Relaxed surfaces of RbCuBr2 (C2/c)

Miller indices refer to the conventional cell with roughly a = 7.4 Å, b = 12.0 Å, c = 6.0 Å, beta = 113.0°. A slab's termination, or an adsorbate's site, needn't be the most stable one. Unless it was free, the lattice is the bulk crystal's, which may come from another functional.

A (001) slab (12 Br, 6 Cu and 6 Rb atoms), relaxed in r2SCAN+rVV10:
24
Lattice="7.2748 0 0 -3.3293 6.4683 0 0 0 29.8661" pbc="T T F"
Br -0.152 2.928 7.932
Rb 3.659 2.665 8.478
Br 2.123 5.892 9.131
Cu -0.036 0.968 9.17
Br 1.923 0.467 10.452
Rb 0.193 3.888 11.148
Cu 3.509 6.058 11.207
Br 3.966 3.733 11.791
Br 6.274 1.139 12.99
Cu 3.252 5.223 13.65
Rb 2.744 1.135 13.661
Br 1.029 4.454 14.383
Br -2.368 5.278 15.483
Rb -0.754 2.128 16.205
Cu 2.684 4.508 16.216
Br 2.991 2.124 16.877
Br 1.97 5.998 18.075
Cu 2.427 3.674 18.659
Rb -1.532 5.843 18.718
Br 0.068 2.796 19.414
Cu 2.026 2.295 20.696
Br 3.813 3.84 20.735
Rb 5.606 0.598 21.388
Br 2.142 0.336 21.934
